Relaxed structures from a DFT study of Al on Hf's site next to Al on Hf's site in HfO2 (P21/c)

They can include metastable forms, forms that only their symmetry keeps from distorting, and reference structures, such as a clean host or a free molecule. Many lattices were held, and may come from another functional. Learned potentials proposed many of the starting structures, and made any amorphous part.

A supercell with the defect (2 Al, 46 Hf and 96 O atoms, charge -2), relaxed in r2SCAN:
144
Lattice="-4.2489 10.3633 -5.2169 4.2489 10.3633 5.2169 11.0918 -5.1816 -5.2374" pbc="T T T"
Al 7.939 5.4 -8.851
O 6.314 6.338 -8.092
O 6.643 8.964 -7.732
O 6.602 3.486 -7.519
O 8.512 6.04 -7.111
O 8.366 0.99 -7.027
O 3.426 6.063 -7.045
O 8.49 11.24 -7.044
Hf 5.199 4.878 -6.775
Hf 5.09 10.133 -6.763
Hf 7.335 7.498 -6.374
Hf 2.207 7.528 -6.32
Al 7.436 2.427 -6.149
O 8.951 -1.649 -6
O 3.891 3.5 -6.001
O 8.975 3.473 -5.996
O 9.016 8.648 -6.041
O -1.196 8.671 -6.013
O 3.89 8.661 -6.019
O 10.706 -3.735 -5.546
O 5.84 1.339 -5.446
O 10.84 1.285 -5.352
O 5.754 6.447 -5.401
O 10.851 6.435 -5.36
O 0.617 11.621 -5.354
O 5.734 11.629 -5.357
O 10.886 11.694 -5.412
O 0.625 6.434 -5.337
O 6.254 3.944 -5.06
O 1.113 9.109 -5.103
O 6.217 9.107 -5.124
O 8.062 1.743 -4.452
O 8.081 6.845 -4.481
O 2.949 6.877 -4.427
O -2.267 11.995 -4.434
O 2.944 12.063 -4.434
O 8.047 12.085 -4.433
Hf 9.816 -2.441 -4.16
Hf 4.7 2.806 -4.175
Hf 4.663 7.987 -4.153
Hf 9.763 2.813 -4.138
Hf -0.483 8.022 -4.12
Hf 9.758 7.991 -4.143
Hf -0.542 13.123 -4.136
Hf 4.66 13.167 -4.139
Hf 9.84 13.171 -4.078
Hf 6.916 0.234 -3.756
Hf 11.972 0.215 -3.724
Hf 1.749 5.392 -3.688
Hf 6.883 5.4 -3.712
Hf 11.985 5.397 -3.708
Hf 1.751 10.581 -3.703
Hf 6.885 10.579 -3.718
Hf 11.95 10.634 -3.697
Hf 6.91 15.758 -3.678
O 8.602 -0.886 -3.425
O 3.457 4.269 -3.394
O 8.587 4.298 -3.383
O 8.512 9.394 -3.4
O -1.669 9.498 -3.404
O 3.46 9.472 -3.408
O 8.599 14.63 -3.393
O 3.457 14.651 -3.403
O 10.234 11.46 -2.968
O 5.325 1.316 -2.774
O 5.312 6.505 -2.755
O 10.426 1.316 -2.74
O 0.181 6.531 -2.722
O 10.4 6.494 -2.745
O 0.19 11.694 -2.737
O 5.3 11.69 -2.743
O 5.315 16.861 -2.729
O 5.791 -1.349 -2.506
O 5.784 3.84 -2.482
O 10.913 3.844 -2.491
O 0.625 3.874 -2.487
O 0.666 9.035 -2.489
O 5.769 9.024 -2.496
O 10.895 8.986 -2.511
O 0.659 14.211 -2.493
O 5.781 14.207 -2.493
O 2.526 0.905 -1.845
O 7.633 0.885 -1.834
O 2.51 6.066 -1.815
O 7.633 6.073 -1.818
O 12.71 6.059 -1.828
O 7.616 11.241 -1.83
O 2.509 11.257 -1.816
O 2.508 16.448 -1.83
Hf 9.377 10.197 -1.551
Hf 4.233 -0.216 -1.544
Hf 4.212 4.942 -1.523
Hf -1.001 5.025 -1.506
Hf 9.345 4.967 -1.521
Hf -0.93 10.107 -1.511
Hf 4.22 10.149 -1.528
Hf -0.886 15.337 -1.517
Hf 4.216 15.331 -1.525
Hf 1.282 2.366 -1.104
Hf 6.442 2.367 -1.099
Hf 11.589 2.381 -1.078
Hf 1.317 7.554 -1.091
Hf 6.455 7.562 -1.096
Hf 11.546 7.559 -1.099
Hf 1.306 12.738 -1.092
Hf 6.455 12.735 -1.097
Hf 1.353 17.942 -1.094
O 3 3.476 -0.772
O 8.141 3.482 -0.792
O 13.308 3.476 -0.786
O 3.026 8.662 -0.791
O 8.145 8.67 -0.79
O 3.013 13.858 -0.784
O 4.876 6.433 -0.137
O 9.988 6.448 -0.119
O 4.877 11.631 -0.138
O 5.325 3.901 0.121
O 10.475 3.93 0.116
O 0.222 3.968 0.116
O 0.242 9.1 0.127
O 5.344 9.104 0.126
O 10.457 9.129 0.104
O 0.217 14.317 0.116
O 5.345 14.284 0.119
O 0.256 19.695 0.297
O 2.076 6.882 0.794
O 7.192 6.879 0.789
O 12.308 6.887 0.789
O 7.229 12.044 0.759
O 2.065 12.085 0.802
O 2.086 17.265 0.781
Hf 3.777 8.004 1.099
Hf 8.906 7.994 1.073
Hf 3.769 13.198 1.1
Hf 5.99 5.387 1.5
Hf 6.016 10.596 1.506
O 2.584 4.284 1.825
O 2.605 9.487 1.828
O 7.704 9.461 1.817
O 2.564 14.68 1.847
O 4.46 11.697 2.436
O 4.442 6.514 2.463
O 4.914 9.046 2.769
Hf 3.364 10.181 3.762
